Relaxed structures: F-43m LiAlGe(110) on C2/m AlWO4(20-1)

3 cells of LiAlGe(110) on 2 of AlWO4(20-1), with [001] along [010]; the film is strained by −0.2% and −4.1% in the plane and +1.1% along its normal. The learned potential PET-MAD placed the film on the substrate, for up to three pairs of terminations. DFT then relaxed up to 6 Å on each side of the interface, with the rest of the substrate held and the rest of the film rigid, and the same atoms of each slab alone.

The interface (61 Al, 33 Ge, 33 Li, 112 O and 28 W atoms), relaxed in r2SCAN+rVV10:
267
Lattice="5.7096 0 0 0 12.6005 0 0 0 60.48" pbc="T T F"
O 0.003 0.028 7.346
O 2.857 6.328 7.346
O -0.001 6.24 7.596
O 2.854 12.54 7.596
O 1.408 1.936 8.721
O 4.301 1.933 8.72
O 1.464 4.305 8.715
O 4.245 4.303 8.715
W 1.528 6.264 8.738
W 4.185 6.264 8.735
O 1.446 8.233 8.72
O 4.263 8.236 8.721
O 1.391 10.604 8.715
O 4.318 10.605 8.715
W 1.33 12.564 8.735
W 4.383 12.565 8.738
Al 0 3.148 8.921
Al 2.855 9.448 8.921
Al 2.855 3.077 9.082
Al 0 9.378 9.082
O 0 6.297 10.092
O 2.855 12.597 10.092
O 2.853 6.253 10.216
O 5.708 12.553 10.216
O 5.707 3.159 10.693
O 2.853 9.459 10.693
O 2.856 3.108 10.866
O 0.001 9.408 10.866
Al 2.854 0.025 12.018
Al 5.709 6.325 12.018
O 1.387 1.226 12.109
O 4.321 1.225 12.11
O 1.399 5.04 12.113
O 4.31 5.04 12.114
O 1.466 7.525 12.11
O 4.242 7.527 12.109
O 1.456 11.34 12.114
O 4.254 11.34 12.113
W 1.299 3.134 12.18
W 4.411 3.133 12.18
Al 2.854 6.242 12.223
W 1.556 9.433 12.18
W 4.154 9.434 12.18
Al 5.709 12.543 12.223
O 2.855 3.146 13.459
O 0 9.446 13.459
O 0 3.112 13.648
O 2.855 9.412 13.648
O 2.855 0.006 13.949
O 0 6.307 13.949
O 2.855 6.273 14.137
O 0 12.573 14.137
Al 2.855 3.166 15.332
Al 0 9.466 15.332
O 1.448 1.886 15.441
O 4.261 1.886 15.441
O 1.407 4.386 15.431
O 4.303 4.386 15.431
W 1.302 6.286 15.436
W 4.407 6.286 15.436
O 1.407 8.186 15.441
O 4.303 8.186 15.441
O 1.448 10.686 15.431
O 4.261 10.686 15.431
W 1.552 12.586 15.436
W 4.157 12.586 15.436
Al 0 3.106 15.54
Al 2.855 9.406 15.54
O 0 -0.001 16.734
O 2.855 6.3 16.734
O 0 6.266 16.923
O 2.855 12.566 16.923
O 2.855 3.16 17.224
O 0 9.46 17.224
O 0 3.126 17.413
O 2.855 9.426 17.413
Al 0 0.02 18.607
Al 2.855 6.32 18.607
O 1.448 1.239 18.706
O 4.261 1.239 18.706
W 1.552 3.14 18.711
W 4.157 3.14 18.711
O 1.448 5.04 18.716
O 4.261 5.04 18.716
O 1.407 7.54 18.706
O 4.303 7.54 18.706
W 1.302 9.44 18.711
W 4.407 9.44 18.711
O 1.407 11.34 18.716
O 4.303 11.34 18.716
Al 0 6.26 18.815
Al 2.855 12.56 18.815
O 0 3.153 20.009
O 2.855 9.453 20.009
O 2.855 3.119 20.198
O 0 9.419 20.198
O 0 0.014 20.499
O 2.855 6.314 20.499
O 0 6.28 20.688
O 2.855 12.58 20.688
Al 0 3.173 21.882
Al 2.855 9.473 21.882
O 1.407 1.893 21.991
O 4.303 1.893 21.991
O 1.448 4.393 21.981
O 4.261 4.393 21.981
W 1.552 6.293 21.986
W 4.157 6.293 21.986
O 1.448 8.194 21.991
O 4.261 8.194 21.991
O 1.407 10.693 21.981
O 4.303 10.693 21.981
W 1.302 12.593 21.986
W 4.407 12.593 21.986
Al 2.855 3.113 22.09
Al 0 9.413 22.09
O 2.855 0.006 23.284
O 0 6.307 23.284
O 2.855 6.273 23.473
O 0 12.573 23.473
O 0 3.167 23.774
O 2.855 9.467 23.774
O 2.855 3.133 23.963
O 0 9.433 23.963
Al 2.86 0.024 25.166
Al 5.703 6.327 25.159
W 4.151 9.448 25.249
O 1.411 1.243 25.295
O 4.304 1.242 25.275
W 1.298 3.145 25.257
W 4.418 3.145 25.25
O 1.403 5.042 25.289
O 4.3 5.042 25.27
O 1.444 7.553 25.28
O 4.256 7.553 25.261
W 1.559 9.448 25.255
O 1.449 11.341 25.284
O 4.264 11.341 25.266
Al 2.853 6.264 25.397
Al 5.709 12.562 25.418
O 2.878 3.165 26.556
O 5.695 9.476 26.585
O 5.691 3.115 26.761
O 2.874 9.442 26.767
O 5.672 6.336 27.041
O 2.887 12.557 27.069
O 2.86 6.3 27.267
O 5.696 12.529 27.298
Al 2.879 3.203 28.348
Al 0.012 9.497 28.377
W 1.643 0.018 28.606
O 1.51 1.948 28.626
Al 0.043 3.116 28.607
O 1.426 4.353 28.588
W 1.233 6.29 28.572
W 4.455 6.333 28.567
Al 2.835 9.403 28.558
W 4.096 12.583 28.612
O 1.379 8.245 28.705
O 4.274 1.952 28.795
O 4.311 4.336 28.799
O 4.314 8.271 28.827
O 1.448 10.64 28.767
O 4.264 10.607 28.959
O 0.02 0.018 29.991
O 2.813 6.135 29.995
O 5.688 6.284 30.209
O 2.891 0.241 30.268
Li 4.729 1.509 30.778
Li 4.619 4.776 30.784
Li 4.515 9.736 31.026
Ge 0.813 3.252 31.457
Al 2.061 5.506 31.54
Al 1.668 9.629 31.614
Al 2.065 1.085 31.676
Ge 0.514 7.473 31.708
Ge 0.478 11.771 31.68
Li 2.109 3.29 33.648
Al 5.069 3.266 33.551
Ge 3.567 5.331 33.572
Ge 3.256 9.57 33.59
Ge 3.542 1.226 33.665
Li 2.006 7.321 33.72
Al 4.761 7.503 33.699
Al 4.724 11.661 33.684
Li 2.002 11.801 33.742
Al 2.05 5.346 35.732
Li 4.797 9.575 35.737
Al 2.036 1.208 35.758
Li 4.881 1.211 35.785
Ge 0.608 3.279 35.787
Li 4.875 5.34 35.755
Ge 0.563 7.476 35.776
Al 1.945 9.577 35.798
Ge 0.555 11.675 35.765
Ge 3.432 1.177 37.898
Li 1.997 3.279 37.898
Al 4.863 3.277 37.897
Ge 3.432 5.377 37.898
Li 1.997 7.479 37.898
Al 4.863 7.477 37.897
Ge 3.432 9.577 37.898
Li 1.997 11.679 37.898
Al 4.863 11.677 37.897
Al 2.008 1.177 40.026
Li 4.852 1.179 40.027
Ge 0.578 3.277 40.026
Al 2.008 5.377 40.026
Li 4.852 5.379 40.027
Ge 0.578 7.477 40.026
Al 2.008 9.577 40.026
Li 4.852 9.579 40.027
Ge 0.578 11.678 40.026
Ge 3.432 1.177 42.155
Li 1.997 3.279 42.155
Al 4.863 3.277 42.154
Ge 3.432 5.377 42.155
Li 1.997 7.479 42.155
Al 4.863 7.477 42.154
Ge 3.432 9.577 42.155
Li 1.997 11.679 42.155
Al 4.863 11.677 42.154
Al 2.008 1.177 44.282
Li 4.852 1.179 44.283
Ge 0.578 3.277 44.283
Al 2.008 5.377 44.282
Li 4.852 5.379 44.283
Ge 0.578 7.477 44.283
Al 2.008 9.577 44.282
Li 4.852 9.579 44.283
Ge 0.578 11.678 44.283
Ge 3.432 1.177 46.411
Li 1.997 3.279 46.412
Al 4.863 3.277 46.411
Ge 3.432 5.377 46.411
Li 1.997 7.479 46.412
Al 4.863 7.477 46.411
Ge 3.432 9.577 46.411
Li 1.997 11.679 46.412
Al 4.863 11.677 46.411
Al 2.001 1.177 48.536
Li 4.848 1.178 48.534
Ge 0.569 3.277 48.52
Al 2.001 5.377 48.536
Li 4.848 5.379 48.534
Ge 0.569 7.478 48.52
Al 2.001 9.577 48.536
Li 4.848 9.579 48.534
Ge 0.569 11.678 48.52
Li 2.021 3.28 50.636
Li 2.021 7.48 50.636
Li 2.021 11.681 50.636
Ge 3.472 1.177 50.669
Al 4.924 3.278 50.725
Ge 3.472 5.378 50.669
Al 4.924 7.478 50.725
Ge 3.472 9.578 50.669
Al 4.924 11.678 50.725
Al 1.598 1.181 52.321
Al 1.598 5.381 52.321
Al 1.598 9.581 52.321
Ge 0.49 3.277 52.925
Ge 0.49 7.477 52.925
Ge 0.49 11.677 52.925
Li 4.617 1.173 53.159
Li 4.617 5.373 53.159
Li 4.617 9.573 53.159

The strained slab of F-43m LiAlGe(110) alone (33 Al, 33 Ge and 33 Li atoms), relaxed in r2SCAN+rVV10:
99
Lattice="5.7096 0 0 0 12.6005 0 0 0 35.84" pbc="T T F"
Li 4.639 1.153 6.892
Li 4.639 5.352 6.892
Li 4.639 9.553 6.892
Ge 0.503 3.253 7.125
Ge 0.503 7.453 7.124
Ge 0.503 11.654 7.124
Al 1.638 1.153 7.721
Al 1.638 5.354 7.721
Al 1.638 9.554 7.721
Ge 3.492 1.153 9.389
Al 4.929 3.253 9.354
Ge 3.492 5.353 9.389
Al 4.93 7.453 9.354
Ge 3.492 9.553 9.389
Al 4.93 11.653 9.354
Li 2.047 3.254 9.457
Li 2.048 7.454 9.458
Li 2.048 11.654 9.458
Al 2.021 1.153 11.549
Li 4.863 1.153 11.544
Ge 0.587 3.253 11.543
Al 2.021 5.353 11.549
Li 4.863 5.353 11.544
Ge 0.587 7.453 11.543
Al 2.021 9.553 11.549
Li 4.863 9.553 11.544
Ge 0.587 11.653 11.543
Ge 3.451 1.153 13.669
Li 2.016 3.254 13.67
Al 4.882 3.253 13.668
Ge 3.451 5.353 13.669
Li 2.016 7.455 13.67
Al 4.882 7.453 13.668
Ge 3.451 9.553 13.669
Li 2.016 11.655 13.67
Al 4.882 11.653 13.668
Al 2.027 1.153 15.797
Li 4.871 1.154 15.798
Ge 0.597 3.253 15.798
Al 2.027 5.353 15.797
Li 4.871 5.354 15.798
Ge 0.597 7.453 15.798
Al 2.027 9.553 15.797
Li 4.871 9.555 15.798
Ge 0.597 11.653 15.798
Ge 3.451 1.153 17.926
Li 2.016 3.254 17.926
Al 4.882 3.253 17.925
Ge 3.451 5.353 17.926
Li 2.016 7.455 17.926
Al 4.882 7.453 17.925
Ge 3.451 9.553 17.926
Li 2.016 11.655 17.926
Al 4.882 11.653 17.925
Al 2.027 1.153 20.053
Li 4.871 1.154 20.054
Ge 0.597 3.253 20.054
Al 2.027 5.353 20.053
Li 4.871 5.354 20.054
Ge 0.597 7.453 20.054
Al 2.027 9.553 20.053
Li 4.871 9.555 20.054
Ge 0.597 11.653 20.054
Ge 3.451 1.153 22.182
Li 2.016 3.254 22.183
Al 4.882 3.253 22.182
Ge 3.451 5.353 22.182
Li 2.016 7.455 22.183
Al 4.882 7.453 22.182
Ge 3.451 9.553 22.182
Li 2.016 11.655 22.183
Al 4.882 11.653 22.182
Al 2.02 1.153 24.307
Li 4.867 1.154 24.305
Ge 0.588 3.253 24.291
Al 2.02 5.353 24.307
Li 4.867 5.354 24.305
Ge 0.588 7.454 24.291
Al 2.02 9.553 24.307
Li 4.867 9.555 24.305
Ge 0.588 11.654 24.291
Ge 3.491 1.153 26.44
Li 2.039 3.256 26.407
Ge 3.491 5.353 26.44
Li 2.039 7.456 26.407
Ge 3.491 9.554 26.44
Li 2.039 11.656 26.407
Al 4.943 3.254 26.496
Al 4.943 7.454 26.496
Al 4.943 11.654 26.496
Al 1.617 1.156 28.092
Al 1.617 5.357 28.092
Al 1.617 9.557 28.092
Ge 0.509 3.253 28.696
Ge 0.509 7.453 28.696
Ge 0.509 11.653 28.696
Li 4.636 1.149 28.93
Li 4.636 5.349 28.93
Li 4.636 9.549 28.93
